Relaxed surfaces of CdSr2S3 (P2/m)

Miller indices refer to the conventional cell with roughly a = 7.3 Å, b = 4.2 Å, c = 10.6 Å, beta = 103.2°. A slab's termination, or an adsorbate's site, needn't be the most stable one. Unless it was free, the lattice is the bulk crystal's, which may come from another functional.

A (201) slab (8 Cd, 24 S and 16 Sr atoms), relaxed in r2SCAN+rVV10:
48
Lattice="4.1871 0 0 0 24.6411 0 0 0 25.8439" pbc="T T F"
S 2.094 0.854 7.913
S 0 13.342 8.139
Sr 2.094 15.366 8.196
Cd 0 24.034 8.189
Sr 0 2.971 8.307
S 2.094 5.119 8.261
S 0 17.489 8.334
Sr 0 7.228 8.407
S 2.094 9.396 8.442
Sr 2.094 19.593 8.416
S 0 21.632 8.467
Cd 0 10.959 8.804
Cd 0 13.724 10.724
S 2.094 15.202 11.139
S 0 3.015 11.234
Sr 2.094 5.067 11.257
S 0 7.172 11.357
Sr 0 17.318 11.364
S 2.094 19.508 11.395
Sr 0 21.635 11.4
Sr 2.094 9.323 11.467
S 0 11.328 11.473
S 2.094 23.822 11.605
Cd 0 0.637 11.962
Cd 0 3.459 13.881
S 2.094 4.915 14.239
Sr 0 7.102 14.444
S 2.094 9.229 14.449
S 0 17.409 14.371
Sr 2.094 19.415 14.377
Sr 0 11.42 14.48
S 0 21.566 14.487
S 0 1.082 14.61
Sr 2.094 23.67 14.587
S 2.094 13.535 14.705
Cd 0 15.013 15.119
Cd 0 17.778 17.04
S 0 7.105 17.377
Sr 2.094 9.145 17.428
S 2.094 19.342 17.402
Sr 0 21.509 17.437
Sr 0 1.125 17.537
S 0 11.249 17.51
Sr 2.094 13.371 17.648
S 2.094 23.618 17.583
Cd 0 4.703 17.655
S 0 15.395 17.705
S 2.094 3.243 17.931
